Relaxed point defects in RbN3Ba3Te3 (P2/m)

Each is one defect in a periodic cell, named by the atoms that it adds and removes. Nearby atoms may have rearranged, and its site needn't be the most stable one. Unless it was free, the lattice is the bulk crystal's, which may come from another functional.

One interstitial H atom (Ba36HN36Rb12Te36, charge +1), relaxed in r2SCAN:
121
Lattice="0 -10.0398 0 10.0064 -5.0199 0.0238 -2.2582 0 40.9927" pbc="T T T"
N 0.009 -10.04 0.005
N 5.01 -10.039 0.015
N 0.009 -5.02 0.005
N 5.01 -5.02 0.015
N 1.013 -10.04 0.631
N 6.016 -10.04 0.64
N 1.013 -5.019 0.631
N 6.016 -5.021 0.64
N 9.518 -12.546 2.126
N 4.518 -7.53 2.123
N 9.522 -7.525 2.137
N 4.521 -2.51 2.123
N 5.452 -12.55 2.842
N 0.446 -7.525 2.817
N 5.45 -7.53 2.84
N 0.448 -2.505 2.83
Rb 3.071 -10.04 2.852
Rb 8.07 -10.038 2.862
Rb 3.07 -5.017 2.852
Rb 8.069 -5.018 2.861
N 1.401 -7.525 3.526
N 1.401 -2.505 3.542
N 6.404 -12.55 3.556
N 6.403 -7.531 3.552
Ba 6.43 -12.549 6.401
Te 3.94 -10.042 6.395
Te 8.936 -10.035 6.4
Ba 1.426 -7.529 6.364
Ba 6.43 -7.527 6.395
Te 3.942 -5.016 6.394
Te 8.936 -5.017 6.401
Ba 1.428 -2.507 6.391
Ba 3.896 -10.044 9.887
Ba 8.896 -10.027 9.888
Te 1.391 -7.531 9.886
Te 6.389 -7.527 9.949
Ba 3.895 -5.017 9.888
Ba 8.896 -5.03 9.886
Te 1.396 -2.51 9.941
Te 6.403 -12.548 9.957
Ba 1.331 -7.534 13.283
Ba 6.374 -12.556 13.425
Ba 6.356 -7.534 13.425
Ba 1.365 -2.516 13.414
Te 3.838 -10.014 13.513
Te 8.875 -10.043 13.474
Te 3.842 -5.053 13.517
Te 8.872 -5.022 13.47
H 2.669 -7.532 15.982
Te 6.49 -12.55 16.988
Ba 3.945 -10.153 17.017
Ba 8.813 -9.906 16.963
Te 1.35 -7.542 17.019
Te 6.285 -7.532 16.981
Ba 8.808 -5.162 16.963
Ba 3.955 -4.918 17.017
Te 1.382 -2.514 16.971
Te -1.075 -10.02 20.44
Te -1.069 -5.047 20.44
Te 3.912 -10.046 20.49
Te 3.911 -5.019 20.496
Ba 1.399 -2.513 20.545
Ba 6.429 -12.553 20.573
Ba 6.415 -7.533 20.558
Ba 1.45 -7.532 20.695
Te 6.398 -12.55 24.038
Te 6.386 -7.528 24.027
Te 1.379 -2.509 24.017
Ba -1.117 -10.044 24.065
Ba 3.893 -10.049 24.091
Te 1.39 -7.534 24.063
Ba -1.115 -5.018 24.064
Ba 3.892 -5.014 24.089
Te -1.147 -10.035 27.549
Te -1.146 -5.019 27.547
Ba 6.359 -12.546 27.597
Te 3.854 -10.039 27.564
Ba 1.355 -7.527 27.607
Ba 6.352 -7.528 27.597
Te 3.852 -5.016 27.567
Ba 1.354 -2.506 27.586
Te 6.333 -12.548 31.093
Ba -1.174 -10.043 31.101
Ba 3.829 -10.043 31.113
Te 1.325 -7.534 31.086
Te 6.331 -7.528 31.091
Ba -1.175 -5.019 31.1
Ba 3.829 -5.018 31.113
Te 1.326 -2.51 31.072
Ba 6.307 -12.552 34.602
Te -1.209 -10.042 34.62
Te 3.796 -10.041 34.636
Ba 1.308 -7.531 34.596
Ba 6.308 -7.532 34.6
Te -1.209 -5.021 34.62
Te 3.796 -5.02 34.636
Ba 1.308 -2.511 34.587
N 6.342 -12.554 37.48
N 1.338 -7.529 37.47
N 6.343 -7.535 37.479
N 1.336 -2.509 37.466
Rb -0.323 -10.041 38.12
Rb 4.679 -10.041 38.132
Rb -0.324 -5.022 38.12
Rb 4.679 -5.022 38.132
N 7.296 -12.554 38.188
N 2.293 -7.529 38.179
N 7.297 -7.534 38.188
N 2.291 -2.509 38.175
N 3.225 -12.55 38.892
N -1.776 -7.534 38.881
N 3.227 -7.53 38.895
N -1.776 -2.514 38.882
N 1.747 -10.039 40.384
N 6.752 -10.04 40.397
N 1.747 -5.02 40.384
N 6.752 -5.02 40.397
Rb 5.259 -12.55 40.978
Rb 0.257 -7.529 40.972
Rb 5.262 -7.53 40.982
Rb 0.259 -2.51 40.97

One interstitial H atom (Ba36HN36Rb12Te36, charge -1), relaxed in r2SCAN:
121
Lattice="0 -10.0398 0 10.0064 -5.0199 0.0238 -2.2582 0 40.9927" pbc="T T T"
Rb 2.483 -7.527 0.036
Rb 2.485 -2.511 0.036
Rb 7.491 -12.546 0.056
Rb 7.491 -7.532 0.055
N 0.996 -10.039 0.606
N 6.003 -10.039 0.626
N 1.002 -5.018 0.615
N 6.002 -5.02 0.616
N 9.519 -12.54 2.138
N 4.508 -7.529 2.108
N 9.519 -7.53 2.137
N 4.509 -2.512 2.109
N 5.447 -12.553 2.822
N 0.448 -7.52 2.832
N 5.446 -7.529 2.822
N 0.448 -2.511 2.831
Rb 3.038 -10.039 2.904
Rb 8.057 -10.038 2.946
Rb 3.057 -5.018 2.935
Rb 8.06 -5.019 2.909
N 6.403 -12.554 3.528
N 1.401 -7.519 3.541
N 6.402 -7.528 3.527
N 1.401 -2.511 3.54
Te 3.966 -10.04 6.326
Te 8.979 -5.019 6.34
Te 8.972 -10.039 6.402
Te 3.961 -5.02 6.393
Ba 6.453 -12.552 6.455
Ba 1.449 -7.524 6.477
Ba 6.454 -7.529 6.453
Ba 1.45 -2.517 6.478
Te 6.43 -12.552 9.897
Ba 3.936 -10.041 9.889
Te 6.43 -7.532 9.896
Ba 8.923 -5.023 9.904
Ba 8.954 -10.041 10.017
Te 1.424 -7.549 9.956
Ba 3.907 -5.023 10.007
Te 1.423 -2.496 9.956
Te 4.065 -10.043 13.296
Te 8.745 -5.022 13.314
Ba 6.404 -12.549 13.443
Te 8.958 -10.043 13.491
Ba 6.404 -7.536 13.451
Te 3.851 -5.025 13.483
Ba 1.392 -7.745 13.626
Ba 1.406 -2.299 13.626
H 1.383 -10.038 15.23
Ba -0.871 -10.042 16.776
Ba 3.644 -10.037 16.791
Te 6.391 -12.553 16.963
Ba 8.828 -10.041 16.983
Te 6.39 -7.532 16.957
Ba 3.95 -5.02 16.972
Te 1.387 -7.355 17.12
Te 1.383 -2.686 17.121
Ba 6.378 -12.546 20.434
Ba 6.378 -7.526 20.431
Te -1.116 -10.035 20.458
Te 3.861 -10.036 20.468
Ba 1.371 -7.513 20.513
Ba 1.371 -2.519 20.512
Te 8.855 -10.036 20.567
Te 3.897 -5.015 20.559
Te 6.361 -12.544 24.045
Ba -1.151 -10.036 23.956
Ba 3.863 -10.035 23.966
Te 6.36 -7.526 24.042
Ba -1.153 -5.015 23.999
Ba 3.866 -5.016 24.014
Te 1.356 -7.524 24.065
Te 1.355 -2.506 24.063
Ba 6.345 -12.546 27.525
Ba 1.338 -7.529 27.527
Ba 6.345 -7.526 27.524
Ba 1.337 -2.502 27.528
Te -1.164 -10.034 27.552
Te 3.843 -10.035 27.562
Te -1.161 -5.014 27.572
Te 3.842 -5.015 27.58
Te 6.327 -12.55 31.09
Ba -1.182 -10.04 31.058
Ba 3.825 -10.039 31.074
Te 1.322 -7.532 31.086
Te 6.327 -7.53 31.09
Ba -1.181 -5.019 31.066
Ba 3.824 -5.019 31.081
Te 1.323 -2.51 31.087
Ba 6.307 -12.553 34.594
Te -1.211 -10.043 34.632
Te 3.795 -10.042 34.643
Ba 1.301 -7.532 34.586
Ba 6.307 -7.532 34.594
Te -1.212 -5.024 34.635
Te 3.794 -5.023 34.645
Ba 1.301 -2.511 34.586
N 6.347 -12.554 37.481
N 1.347 -7.529 37.473
N 6.348 -7.533 37.481
N 1.348 -2.507 37.473
Rb -0.311 -10.04 38.137
Rb -0.313 -5.021 38.137
N 7.301 -12.554 38.19
Rb 4.694 -10.04 38.151
N 2.302 -7.529 38.182
N 7.302 -7.532 38.19
Rb 4.688 -5.02 38.151
N 2.302 -2.507 38.182
N 3.238 -12.547 38.897
N -1.769 -7.534 38.881
N 3.237 -7.53 38.897
N -1.769 -2.512 38.881
N 1.73 -10.038 40.377
N 6.737 -10.038 40.388
N 1.729 -5.019 40.367
N 6.729 -5.019 40.381
N 2.738 -10.038 40.998
N 7.744 -10.038 41.01
N 2.736 -5.019 40.989
N 7.737 -5.019 41.002

One interstitial H atom (Ba36HN36Rb12Te36, atomic moments summing to 0.4 μB), relaxed in r2SCAN:
121
Lattice="0 -10.0398 0 10.0064 -5.0199 0.0238 -2.2582 0 40.9927" pbc="T T T"
Rb 7.505 -12.548 0.024
N 0 -10.037 -0.001
N 5.004 -10.038 0.013
Rb 2.502 -7.527 0.011
Rb 7.505 -7.528 0.019
N 0 -5.018 -0.001
N 5.004 -5.018 0.013
Rb 2.501 -2.508 0.009
N 1.003 -10.037 0.626
N 6.009 -10.038 0.638
N 1.003 -5.018 0.626
N 6.009 -5.018 0.638
N 9.515 -12.542 2.143
N 4.513 -7.527 2.128
N 9.514 -7.523 2.134
N 4.512 -2.508 2.122
N 5.446 -12.548 2.84
N 0.443 -7.522 2.836
N 5.447 -7.527 2.846
N 0.443 -2.503 2.827
Rb 3.056 -10.035 2.883
Rb 8.057 -10.034 2.9
Rb 3.055 -5.017 2.884
Rb 8.058 -5.016 2.899
N 1.397 -7.521 3.546
N 1.397 -2.502 3.537
N 6.399 -12.547 3.55
N 6.4 -7.527 3.557
Ba 6.436 -12.549 6.435
Te 3.947 -10.039 6.378
Te 8.95 -10.038 6.398
Ba 1.432 -7.529 6.434
Ba 6.437 -7.529 6.443
Te 3.947 -5.02 6.379
Te 8.949 -5.017 6.397
Ba 1.43 -2.509 6.421
Te 6.418 -12.551 9.931
Ba 3.911 -10.047 9.914
Ba 8.915 -10.047 9.945
Ba 3.911 -5.022 9.915
Ba 8.915 -5.022 9.944
Te 1.404 -2.516 9.918
Te 1.411 -7.535 9.953
Te 6.413 -7.533 9.953
Te 3.896 -10.086 13.419
Te 3.9 -4.997 13.42
Ba 1.381 -2.52 13.44
Ba 6.41 -12.558 13.456
Te 8.899 -10.05 13.476
Ba 1.444 -7.54 13.487
Ba 6.364 -7.538 13.474
Te 8.899 -5.03 13.473
H 3.035 -7.536 15.828
Ba 3.866 -10.008 16.934
Ba 3.862 -5.065 16.938
Te 6.355 -12.553 16.978
Ba 8.834 -10.012 16.998
Te 6.383 -7.536 17.017
Ba 8.833 -5.063 16.988
Te 1.371 -2.515 16.961
Te 1.251 -7.538 17.058
Ba 6.376 -12.552 20.498
Te -1.122 -10.041 20.498
Te 3.874 -10.033 20.494
Ba 6.378 -7.53 20.535
Te -1.122 -5.02 20.497
Te 3.874 -5.03 20.493
Ba 1.384 -2.51 20.487
Ba 1.374 -7.531 20.568
Te 6.375 -12.549 24.035
Ba -1.136 -10.042 24.032
Ba 3.871 -10.043 24.035
Ba -1.136 -5.015 24.033
Ba 3.871 -5.013 24.035
Te 1.367 -2.51 24.02
Te 1.365 -7.528 24.055
Te 6.367 -7.529 24.053
Ba 6.354 -12.546 27.563
Te -1.153 -10.036 27.557
Te 3.849 -10.036 27.564
Ba 1.348 -7.527 27.566
Ba 6.352 -7.526 27.571
Te -1.152 -5.015 27.557
Te 3.849 -5.014 27.564
Ba 1.348 -2.506 27.55
Te 6.331 -12.549 31.09
Ba -1.175 -10.041 31.08
Ba 3.828 -10.041 31.092
Te 1.327 -7.533 31.085
Te 6.331 -7.529 31.094
Ba -1.174 -5.02 31.08
Ba 3.828 -5.019 31.092
Te 1.327 -2.512 31.077
Ba 6.309 -12.553 34.594
Te -1.208 -10.044 34.627
Te 3.795 -10.042 34.637
Ba 1.305 -7.532 34.584
Ba 6.308 -7.533 34.595
Te -1.208 -5.024 34.627
Te 3.796 -5.021 34.636
Ba 1.305 -2.512 34.582
N 6.352 -12.554 37.479
N 1.349 -7.529 37.468
N 6.351 -7.535 37.479
N 1.349 -2.509 37.467
Rb -0.309 -10.041 38.125
Rb 4.693 -10.041 38.136
Rb -0.31 -5.021 38.125
Rb 4.693 -5.019 38.136
N 7.306 -12.554 38.188
N 2.303 -7.529 38.177
N 7.305 -7.534 38.189
N 2.304 -2.509 38.177
N 3.239 -12.549 38.892
N -1.765 -7.534 38.881
N 3.239 -7.529 38.892
N -1.766 -2.513 38.881
N 1.742 -10.038 40.38
N 6.745 -10.038 40.389
N 1.742 -5.018 40.38
N 6.745 -5.017 40.389
